Relaxed structures from a DFT study of MoF6 adsorbed on bare Rh(111)

They can include metastable forms and reference structures, such as a clean host or a free molecule. Learned potentials proposed many of the starting structures, and made any amorphous part.

A slab (F6MoRh64), relaxed in r2SCAN+rVV10 with the first 32 atoms held:
71
Lattice="10.7142 0 0 -5.3571 9.2788 0 0 0 27" pbc="T T F"
Rh 0 1.546 5
Rh 2.679 1.546 5
Rh 5.357 1.546 5
Rh 8.036 1.546 5
Rh -1.339 3.866 5
Rh 1.339 3.866 5
Rh 4.018 3.866 5
Rh 6.696 3.866 5
Rh -2.679 6.186 5
Rh 0 6.186 5
Rh 2.679 6.186 5
Rh 5.357 6.186 5
Rh -4.018 8.506 5
Rh -1.339 8.506 5
Rh 1.339 8.506 5
Rh 4.018 8.506 5
Rh 1.339 0.773 7.187
Rh 4.018 0.773 7.187
Rh 6.696 0.773 7.187
Rh 9.375 0.773 7.187
Rh 0 3.093 7.187
Rh 2.679 3.093 7.187
Rh 5.357 3.093 7.187
Rh 8.036 3.093 7.187
Rh -1.339 5.413 7.187
Rh 1.339 5.413 7.187
Rh 4.018 5.413 7.187
Rh 6.696 5.413 7.187
Rh -2.679 7.732 7.187
Rh 0 7.732 7.187
Rh 2.679 7.732 7.187
Rh 5.357 7.732 7.187
Rh 2.678 0 9.327
Rh 10.706 0.001 9.329
Rh 1.335 2.326 9.328
Rh 4.014 2.323 9.33
Rh 6.691 2.322 9.333
Rh 9.369 2.323 9.329
Rh 5.351 4.643 9.334
Rh 8.031 4.643 9.334
Rh -0.004 4.65 9.345
Rh 2.672 4.651 9.346
Rh -1.336 6.959 9.344
Rh 4.004 6.959 9.346
Rh 6.691 6.961 9.33
Rh 0.002 9.276 9.345
Rh 2.667 9.277 9.345
Rh 1.334 6.962 9.365
Rh -0.006 1.55 11.485
Rh 2.668 1.55 11.483
Rh 5.343 1.564 11.483
Rh 8.034 1.562 11.483
Rh 1.333 3.846 11.478
Rh -1.353 3.86 11.483
Rh 4.018 3.857 11.484
Rh 6.69 3.87 11.488
Rh -2.701 6.189 11.483
Rh -0.031 6.177 11.521
Rh 2.697 6.175 11.524
Rh 5.365 6.19 11.484
Rh -4.026 8.513 11.483
Rh -1.371 8.524 11.48
Rh 1.332 8.537 11.521
Rh 4.032 8.521 11.478
F 0.016 6.223 13.752
F 2.622 6.213 13.754
F 1.325 8.47 13.752
Mo 1.321 6.968 14.956
F 1.314 5.414 15.935
F -0.016 7.747 15.944
F 2.666 7.74 15.94

A slab (F6MoRh64), relaxed in r2SCAN+rVV10 with the first 32 atoms held:
71
Lattice="10.7142 0 0 -5.3571 9.2788 0 0 0 27" pbc="T T F"
Rh 0 1.546 5
Rh 2.679 1.546 5
Rh 5.357 1.546 5
Rh 8.036 1.546 5
Rh -1.339 3.866 5
Rh 1.339 3.866 5
Rh 4.018 3.866 5
Rh 6.696 3.866 5
Rh -2.679 6.186 5
Rh 0 6.186 5
Rh 2.679 6.186 5
Rh 5.357 6.186 5
Rh -4.018 8.506 5
Rh -1.339 8.506 5
Rh 1.339 8.506 5
Rh 4.018 8.506 5
Rh 1.339 0.773 7.187
Rh 4.018 0.773 7.187
Rh 6.696 0.773 7.187
Rh 9.375 0.773 7.187
Rh 0 3.093 7.187
Rh 2.679 3.093 7.187
Rh 5.357 3.093 7.187
Rh 8.036 3.093 7.187
Rh -1.339 5.413 7.187
Rh 1.339 5.413 7.187
Rh 4.018 5.413 7.187
Rh 6.696 5.413 7.187
Rh -2.679 7.732 7.187
Rh 0 7.732 7.187
Rh 2.679 7.732 7.187
Rh 5.357 7.732 7.187
Rh 8.036 0.001 9.333
Rh 10.712 0.002 9.332
Rh -1.339 2.319 9.333
Rh 4.013 2.322 9.307
Rh 6.69 2.324 9.329
Rh 2.67 4.645 9.324
Rh 5.352 4.643 9.307
Rh -1.348 6.964 9.32
Rh 2.671 0.024 9.362
Rh 5.353 0.03 9.365
Rh 1.344 2.324 9.364
Rh 0.007 4.633 9.35
Rh 8.007 4.628 9.366
Rh 1.349 6.956 9.35
Rh 4.016 6.953 9.364
Rh 6.672 6.954 9.363
Rh -0.018 1.539 11.486
Rh 2.687 1.526 11.549
Rh 5.378 1.532 11.51
Rh 8.053 1.536 11.477
Rh -1.348 3.871 11.486
Rh 1.272 3.875 11.522
Rh 4.015 3.868 11.458
Rh 6.719 3.855 11.512
Rh -2.672 6.197 11.483
Rh -0.03 6.203 11.478
Rh 2.637 6.24 11.522
Rh 5.378 6.191 11.549
Rh -4.02 8.508 11.487
Rh -1.345 8.494 11.483
Rh 1.33 8.511 11.486
Rh 4.015 8.526 11.486
F 5.584 2.976 13.377
F 3.287 2.094 13.641
F 5.184 5.402 13.637
F 1.744 3.848 13.707
Mo 3.698 4.055 13.681
F 2.891 5.847 13.707
F 4.272 3.73 15.42

A slab (F6MoRh64), relaxed in rev-vdW-DF2 with the first 32 atoms held:
71
Lattice="10.7806 0 0 -5.3903 9.3363 0 0 0 27.1674" pbc="T T F"
Rh 0 1.556 5.031
Rh 2.696 1.556 5.031
Rh 5.39 1.556 5.031
Rh 8.086 1.556 5.031
Rh -1.347 3.89 5.031
Rh 1.347 3.89 5.031
Rh 4.043 3.89 5.031
Rh 6.737 3.89 5.031
Rh -2.696 6.224 5.031
Rh 0 6.224 5.031
Rh 2.696 6.224 5.031
Rh 5.39 6.224 5.031
Rh -4.043 8.559 5.031
Rh -1.347 8.559 5.031
Rh 1.347 8.559 5.031
Rh 4.043 8.559 5.031
Rh 1.347 0.778 7.232
Rh 4.043 0.778 7.232
Rh 6.737 0.778 7.232
Rh 9.433 0.778 7.232
Rh 0 3.112 7.232
Rh 2.696 3.112 7.232
Rh 5.39 3.112 7.232
Rh 8.086 3.112 7.232
Rh -1.347 5.447 7.232
Rh 1.347 5.447 7.232
Rh 4.043 5.447 7.232
Rh 6.738 5.447 7.232
Rh -2.696 7.78 7.232
Rh 0 7.78 7.232
Rh 2.696 7.78 7.232
Rh 5.39 7.78 7.232
Rh 0 0.009 9.405
Rh 2.691 0.011 9.383
Rh 5.38 0.009 9.402
Rh 8.081 0.004 9.394
Rh -1.332 2.32 9.434
Rh 1.338 2.341 9.375
Rh 4.028 2.332 9.401
Rh 6.715 2.321 9.428
Rh 0.009 4.658 9.41
Rh 2.691 4.662 9.418
Rh 5.371 4.656 9.413
Rh 8.084 4.658 9.384
Rh -4.046 7.011 9.39
Rh -1.353 7.008 9.389
Rh 1.343 7.005 9.392
Rh 4.037 7.005 9.389
Rh 5.396 6.237 11.55
Rh -1.357 8.54 11.548
Rh -0.003 1.537 11.632
Rh 5.394 1.544 11.618
Rh 2.665 1.573 11.639
Rh 8.079 1.554 11.568
Rh -1.376 3.906 11.558
Rh 1.317 3.929 11.563
Rh 4.07 3.936 11.596
Rh 6.752 3.902 11.554
Rh -2.702 6.224 11.551
Rh -0.02 6.244 11.554
Rh 2.691 6.26 11.551
Rh -4.045 8.535 11.553
Rh 1.345 8.554 11.555
Rh 4.032 8.555 11.555
F 1.517 3.589 13.582
F 0.785 1.299 13.721
F 4.704 1.352 13.759
F 3.889 3.559 13.767
Mo 2.768 1.909 13.922
F 2.8 0.165 14.566
F 2.26 2.49 15.637

A slab (F6MoRh64), relaxed in vdW-DF2 with the first 32 atoms held:
71
Lattice="11.1738 0 0 -5.5869 9.6768 0 0 0 28.1583" pbc="T T F"
Rh 0 1.612 5.215
Rh 2.794 1.612 5.215
Rh 5.587 1.612 5.215
Rh 8.381 1.612 5.215
Rh -1.396 4.032 5.215
Rh 1.396 4.032 5.215
Rh 4.19 4.032 5.215
Rh 6.983 4.032 5.215
Rh -2.794 6.451 5.215
Rh 0 6.451 5.215
Rh 2.794 6.451 5.215
Rh 5.587 6.451 5.215
Rh -4.19 8.871 5.215
Rh -1.396 8.871 5.215
Rh 1.396 8.871 5.215
Rh 4.19 8.871 5.215
Rh 1.396 0.806 7.495
Rh 4.19 0.806 7.495
Rh 6.983 0.806 7.495
Rh 9.777 0.806 7.495
Rh 0 3.226 7.495
Rh 2.794 3.226 7.495
Rh 5.587 3.226 7.495
Rh 8.381 3.226 7.495
Rh -1.396 5.645 7.495
Rh 1.396 5.645 7.495
Rh 4.19 5.645 7.495
Rh 6.983 5.645 7.495
Rh -2.794 8.064 7.495
Rh 0 8.064 7.495
Rh 2.794 8.064 7.495
Rh 5.587 8.064 7.495
Rh 2.79 0.021 9.737
Rh 5.577 0.005 9.73
Rh 8.38 0.004 9.73
Rh 1.396 2.42 9.724
Rh 4.176 2.413 9.734
Rh 6.976 2.418 9.735
Rh 8.381 4.832 9.721
Rh -4.195 7.267 9.729
Rh -1.404 7.263 9.727
Rh 1.394 7.256 9.73
Rh 4.186 7.257 9.728
Rh 0.005 0.013 9.752
Rh -1.372 2.406 9.772
Rh 0.017 4.824 9.752
Rh 2.792 4.824 9.766
Rh 5.557 4.82 9.769
Rh -0.027 1.594 12.045
Rh 5.605 1.586 11.978
Rh 8.36 1.611 11.981
Rh 4.222 4.04 12.044
Rh 6.993 4.038 11.974
Rh -1.436 4.055 11.972
Rh 1.358 4.087 11.981
Rh -2.801 6.457 11.969
Rh -0.025 6.48 11.971
Rh 2.791 6.49 11.974
Rh 5.591 6.461 11.974
Rh -4.189 8.842 11.976
Rh -1.398 8.87 11.977
Rh 1.391 8.87 11.973
Rh 4.176 8.861 11.973
Rh 2.78 1.631 12.176
F 1.548 3.756 14.056
F 0.522 1.554 14.161
F 3.958 3.565 14.165
Mo 2.614 1.928 14.518
F 2.281 0.103 14.977
F 4.366 1.322 14.976
F 2.156 2.67 16.22
